Relaxed structures: Fd-3m Ge(110) on I4mm Pb2ZrTiO6(110) [perovskite (100)]

3 cells of Ge(110) on 2 of Pb2ZrTiO6(110), with [001] along [1-11]; the film is strained by +2.4% and −4.2% in the plane and +0.2% along its normal. The learned potential PET-MAD placed the film on the substrate, for up to three pairs of terminations. DFT then relaxed up to 6 Å on each side of the interface, with the rest of the substrate held and the rest of the film rigid, and the same atoms of each slab alone.

The interface (Ge66H6O60Pb20Ti10Zr10), relaxed in r2SCAN+rVV10:
172
Lattice="5.7721 0 0 -0.3536 11.5387 0 0 0 56" pbc="T T F"
O 4.802 1.561 7.022
O 4.625 7.33 7.022
Pb 1.295 1.424 7.051
Pb 4.099 3.858 7.121
Pb 1.118 7.194 7.051
Pb 3.922 9.628 7.121
O 1.714 3.699 7.152
O 1.538 9.468 7.152
O -0.028 5.157 8.913
O 2.815 5.531 8.94
O -0.205 10.926 8.913
O 2.638 11.301 8.94
Zr 4.496 1.129 9.016
Ti 1.473 4.09 8.973
Zr 4.319 6.898 9.016
Ti 1.296 9.859 8.973
O 0.628 2.261 9.117
O 3.434 2.858 9.072
O 0.451 8.031 9.117
O 3.257 8.627 9.072
O 1.745 3.916 10.984
O 1.569 9.685 10.984
O 4.719 1.111 11.105
Pb 1.432 1.33 11.13
Pb 4.185 4.093 11.077
O 4.542 6.881 11.105
Pb 1.255 7.1 11.13
Pb 4.008 9.862 11.077
Ti 4.495 1.239 13.063
O 0.276 2.449 13.063
O 3.178 2.515 13.063
Zr 1.508 4.136 13.063
O 3.156 5.418 13.063
O 0.105 5.496 13.063
Ti 4.318 7.008 13.063
O 0.1 8.218 13.063
O 3.002 8.285 13.063
Zr 1.331 9.905 13.063
O 2.979 11.188 13.063
O -0.072 11.265 13.063
O 4.691 1.049 15.013
O 4.514 6.818 15.013
Pb 1.448 1.395 15.072
O 1.716 3.934 15.131
Pb 4.246 4.279 15.072
Pb 1.271 7.164 15.072
O 1.539 9.703 15.131
Pb 4.069 10.049 15.072
Zr 4.482 1.251 17.081
O 0.358 2.534 17.081
O 3.08 2.611 17.081
Ti 1.52 4.124 17.081
O 3.074 5.334 17.081
O 0.204 5.4 17.081
Zr 4.305 7.021 17.081
O 0.182 8.303 17.081
O 2.903 8.38 17.081
Ti 1.343 9.893 17.081
O 2.897 11.103 17.081
O 0.027 11.169 17.081
O 1.716 3.934 19.031
O 1.539 9.703 19.031
O 4.691 1.049 19.149
Pb 1.448 1.395 19.09
Pb 4.246 4.279 19.09
O 4.514 6.818 19.149
Pb 1.271 7.164 19.09
Pb 4.069 10.049 19.09
O 3.118 2.497 21.035
O 3.194 5.403 21.042
O 2.969 8.213 21.047
O 2.968 11.17 21.033
Ti 4.518 1.283 21.108
O 0.203 2.533 21.073
Zr 1.556 4.111 21.084
Ti 4.317 7.01 21.114
O 0.074 8.198 21.14
Zr 1.318 9.932 21.087
O -0.084 11.287 21.146
O 0.127 5.499 21.244
O 4.437 1.101 23.011
Pb 1.449 7.179 23.034
Pb 4.503 4.36 23.073
O 1.675 9.576 23.091
Pb 4.081 10.125 23.077
Pb 1.838 1.364 23.227
O 1.832 4.074 23.162
O 4.26 6.792 23.237
O -0.114 11.286 24.698
O 2.735 11.18 24.836
O 3.093 2.626 24.901
O 0.262 5.327 24.924
O 0.296 8.394 24.927
Ti 1.607 4.048 24.987
Ti 1.169 10.108 24.956
Zr 4.554 1.32 25.11
O 0.376 2.597 25.163
Zr 4.699 6.955 25.302
O 3.067 5.247 25.765
O 3.436 8.179 26.192
Ge 3.258 0.855 27.614
Ge 2.516 5.081 27.563
Ge 0.806 6.815 27.601
Ge 1.27 10.571 27.586
Ge 2.553 8.512 27.771
Ge 1.786 2.753 27.928
Ge 0.01 2.846 29.616
Ge 4.176 4.727 29.552
Ge -0.17 10.473 29.587
Ge 4.432 0.843 29.737
Ge 4.112 8.547 29.671
Ge -0.152 6.671 29.782
Ge 2.828 4.727 31.635
Ge 2.942 0.886 31.669
Ge 1.41 2.798 31.673
Ge 1.311 6.626 31.709
Ge 2.7 8.609 31.665
Ge 1.157 10.478 31.653
Ge 4.348 0.861 33.668
Ge -0.011 2.811 33.668
Ge 4.231 4.708 33.668
Ge -0.129 6.657 33.668
Ge 4.113 8.554 33.668
Ge -0.246 10.503 33.668
Ge 2.934 0.888 35.672
Ge 1.403 2.784 35.672
Ge 2.816 4.734 35.672
Ge 1.286 6.631 35.672
Ge 2.698 8.58 35.672
Ge 1.168 10.477 35.672
Ge 4.348 0.861 37.676
Ge -0.011 2.811 37.676
Ge 4.231 4.708 37.676
Ge -0.129 6.657 37.676
Ge 4.113 8.554 37.676
Ge -0.246 10.503 37.676
Ge 2.934 0.888 39.681
Ge 1.403 2.784 39.681
Ge 2.816 4.734 39.681
Ge 1.286 6.631 39.681
Ge 2.698 8.58 39.681
Ge 1.168 10.477 39.681
Ge 4.348 0.861 41.685
Ge -0.011 2.811 41.685
Ge 4.231 4.708 41.685
Ge -0.129 6.657 41.685
Ge 4.113 8.554 41.685
Ge -0.246 10.503 41.685
Ge 2.937 0.888 43.687
Ge 1.403 2.785 43.687
Ge 2.819 4.735 43.687
Ge 1.285 6.632 43.687
Ge 2.702 8.581 43.687
Ge 1.167 10.478 43.687
Ge 4.348 0.862 45.691
Ge -0.01 2.812 45.69
Ge 4.23 4.708 45.691
Ge -0.128 6.659 45.69
Ge 4.112 8.555 45.691
Ge -0.246 10.505 45.69
Ge 2.915 0.896 47.661
Ge 1.422 2.784 47.66
Ge 2.797 4.742 47.661
Ge 1.304 6.63 47.66
Ge 2.679 8.588 47.661
Ge 1.186 10.477 47.66
H 3.811 0.939 48.912
H 0.531 2.74 48.915
H 3.693 4.785 48.912
H 0.413 6.586 48.915
H 3.575 8.631 48.912
H 0.295 10.432 48.915

The strained slab of Fd-3m Ge(110) alone (Ge66H6), relaxed in r2SCAN+rVV10:
72
Lattice="5.7721 0 0 -0.3536 11.5387 0 0 0 35.84" pbc="T T F"
Ge 1.335 2.914 7.144
Ge 1.218 6.761 7.144
Ge 1.1 10.607 7.145
Ge 2.656 1.016 7.944
Ge 2.538 4.862 7.943
Ge 2.42 8.708 7.944
Ge 0.203 3.036 9.412
Ge 0.085 6.882 9.413
Ge -0.033 10.729 9.413
Ge 4.542 1.074 9.47
Ge 4.424 4.92 9.47
Ge 4.307 8.766 9.471
Ge 3.11 1.099 11.488
Ge 1.57 2.992 11.461
Ge 2.992 4.944 11.488
Ge 1.452 6.838 11.461
Ge 2.874 8.791 11.488
Ge 1.334 10.685 11.461
Ge 4.534 1.065 13.484
Ge 0.175 3.014 13.484
Ge 4.416 4.911 13.484
Ge 0.057 6.861 13.484
Ge 4.298 8.758 13.484
Ge -0.061 10.707 13.484
Ge 3.12 1.091 15.488
Ge 1.589 2.988 15.488
Ge 3.002 4.937 15.488
Ge 1.471 6.834 15.488
Ge 2.884 8.784 15.488
Ge 1.353 10.681 15.488
Ge 4.534 1.065 17.492
Ge 0.175 3.014 17.492
Ge 4.416 4.911 17.492
Ge 0.057 6.861 17.492
Ge 4.298 8.758 17.492
Ge -0.061 10.707 17.492
Ge 3.12 1.091 19.497
Ge 1.589 2.988 19.497
Ge 3.002 4.937 19.497
Ge 1.471 6.834 19.497
Ge 2.884 8.784 19.497
Ge 1.353 10.681 19.497
Ge 4.534 1.065 21.501
Ge 0.175 3.014 21.501
Ge 4.416 4.911 21.501
Ge 0.057 6.861 21.501
Ge 4.298 8.758 21.501
Ge -0.061 10.707 21.501
Ge 3.123 1.092 23.503
Ge 1.589 2.989 23.503
Ge 3.005 4.938 23.503
Ge 1.471 6.835 23.503
Ge 2.887 8.784 23.503
Ge 1.353 10.682 23.503
Ge 4.534 1.066 25.507
Ge 0.175 3.016 25.506
Ge 4.416 4.912 25.507
Ge 0.058 6.862 25.506
Ge 4.298 8.758 25.507
Ge -0.06 10.708 25.506
Ge 3.101 1.099 27.477
Ge 1.608 2.988 27.476
Ge 2.983 4.946 27.477
Ge 1.49 6.834 27.476
Ge 2.865 8.792 27.477
Ge 1.372 10.68 27.476
H 3.996 1.142 28.728
H 0.717 2.943 28.731
H 3.878 4.988 28.728
H 0.599 6.79 28.731
H 3.761 8.835 28.728
H 0.481 10.636 28.731

The interface (Ge66H6O60Pb20Ti10Zr10), relaxed in r2SCAN+rVV10:
172
Lattice="5.7721 0 0 -0.3536 11.5387 0 0 0 56" pbc="T T F"
O 0.216 2.483 6.854
O 3.178 2.519 6.94
Zr 1.514 4.131 6.937
O 0.097 5.491 6.918
O 3.113 5.479 6.862
O 0.039 8.253 6.854
O 3.001 8.288 6.94
Zr 1.337 9.9 6.937
O 2.937 11.248 6.862
O -0.08 11.26 6.918
Ti 4.5 1.241 7.037
Ti 4.323 7.011 7.037
Pb 1.519 1.359 8.73
Pb 4.305 4.229 8.705
Pb 1.342 7.129 8.73
Pb 4.128 9.998 8.705
O 4.66 1.079 8.832
O 4.483 6.848 8.832
O 1.671 3.965 8.885
O 1.494 9.734 8.885
Zr 4.483 1.246 10.914
O 0.354 2.541 10.903
O 3.076 2.59 10.865
Ti 1.515 4.126 10.905
O 3.079 5.32 10.899
O 0.221 5.396 10.888
Zr 4.306 7.015 10.914
O 0.177 8.31 10.903
O 2.899 8.36 10.865
Ti 1.338 9.896 10.905
O 2.903 11.089 10.899
O 0.044 11.165 10.888
O 1.716 3.934 12.83
O 1.539 9.703 12.83
O 4.691 1.049 12.948
Pb 1.448 1.395 12.889
Pb 4.246 4.279 12.889
O 4.514 6.818 12.948
Pb 1.271 7.164 12.889
Pb 4.069 10.049 12.889
Ti 4.495 1.239 14.898
O 0.276 2.449 14.898
O 3.178 2.515 14.898
Zr 1.508 4.136 14.898
O 3.156 5.418 14.898
O 0.105 5.496 14.898
Ti 4.318 7.008 14.898
O 0.1 8.218 14.898
O 3.002 8.285 14.898
Zr 1.331 9.905 14.898
O 2.979 11.188 14.898
O -0.072 11.265 14.898
O 4.691 1.049 16.848
O 4.514 6.818 16.848
Pb 1.448 1.395 16.907
Pb 4.246 4.279 16.907
Pb 1.271 7.164 16.907
Pb 4.069 10.049 16.907
O 1.716 3.934 16.966
O 1.539 9.703 16.966
Zr 4.482 1.251 18.917
O 0.358 2.534 18.917
O 3.08 2.611 18.917
Ti 1.52 4.124 18.917
O 3.074 5.334 18.917
O 0.204 5.4 18.917
Zr 4.305 7.021 18.917
O 0.182 8.303 18.917
O 2.903 8.38 18.917
Ti 1.343 9.893 18.917
O 2.897 11.103 18.917
O 0.027 11.169 18.917
Pb 1.593 1.508 20.847
O 1.715 3.872 20.901
O 4.505 6.826 20.939
O 1.598 9.831 20.893
Pb 3.985 9.785 20.855
O 4.539 1.039 21.012
Pb 4.232 4.394 21.018
Pb 1.214 7.134 21.016
O 0.092 8.281 22.703
Ti 4.558 1.176 22.804
O 3.12 8.496 22.811
O 0.026 5.528 22.891
O 3.058 5.522 22.88
O 0.233 2.424 22.978
Zr 1.435 4.174 23.027
Ti 4.307 7.022 22.996
Zr 1.244 9.942 22.99
O 3.214 2.479 23.122
O -0.265 11.256 23.207
O 2.834 11.36 23.333
O 4.556 7.232 24.791
Pb 3.879 9.655 24.831
Pb 1.836 1.464 24.915
O 1.572 9.352 24.919
O 1.781 3.878 24.993
Pb 4.043 4.139 25.097
Pb 1.097 7.155 25.228
O 3.834 1.958 26.114
Ge 0.129 11.44 27.547
Ge 4.603 1.747 27.723
Ge 4.039 5.775 27.707
Ge -0.009 7.549 27.86
Ge 5.473 3.921 28.334
Ge 4.607 9.59 28.347
Ge 3.049 1.854 29.761
Ge 1.198 11.45 29.82
Ge 1.512 3.756 29.927
Ge 2.938 5.696 29.922
Ge 1.363 7.568 29.896
Ge 2.731 9.56 29.888
Ge 4.403 1.822 31.845
Ge 0.063 3.762 31.923
Ge 4.337 5.683 31.91
Ge -0.029 7.635 31.901
Ge 4.212 9.537 31.888
Ge -0.149 11.498 31.875
Ge 3.029 1.864 33.894
Ge 1.499 3.761 33.894
Ge 2.912 5.71 33.894
Ge 1.381 7.607 33.894
Ge 2.794 9.556 33.894
Ge 1.263 11.453 33.894
Ge 4.444 1.838 35.898
Ge 0.085 3.787 35.898
Ge 4.326 5.684 35.898
Ge -0.033 7.633 35.898
Ge 4.208 9.53 35.898
Ge -0.151 11.48 35.898
Ge 3.029 1.864 37.903
Ge 1.499 3.761 37.903
Ge 2.912 5.71 37.903
Ge 1.381 7.607 37.903
Ge 2.794 9.556 37.903
Ge 1.263 11.453 37.903
Ge 4.444 1.838 39.907
Ge 0.085 3.787 39.907
Ge 4.326 5.684 39.907
Ge -0.033 7.633 39.907
Ge 4.208 9.53 39.907
Ge -0.151 11.48 39.907
Ge 3.029 1.864 41.911
Ge 1.499 3.761 41.911
Ge 2.912 5.71 41.911
Ge 1.381 7.607 41.911
Ge 2.794 9.556 41.911
Ge 1.263 11.453 41.911
Ge 4.443 1.839 43.913
Ge 0.088 3.788 43.913
Ge 4.325 5.685 43.913
Ge -0.03 7.634 43.913
Ge 4.207 9.531 43.913
Ge -0.148 11.48 43.913
Ge 3.03 1.866 45.916
Ge 1.498 3.762 45.917
Ge 2.912 5.712 45.916
Ge 1.38 7.608 45.917
Ge 2.794 9.558 45.916
Ge 1.262 11.454 45.917
Ge 4.462 1.837 47.886
Ge 0.066 3.796 47.888
Ge 4.344 5.684 47.886
Ge -0.052 7.642 47.888
Ge 4.226 9.53 47.886
Ge -0.17 11.488 47.888
H 3.571 1.793 49.141
H 0.961 3.838 49.138
H 3.454 5.639 49.141
H 0.843 7.684 49.138
H 3.336 9.486 49.141
H 0.725 11.531 49.138
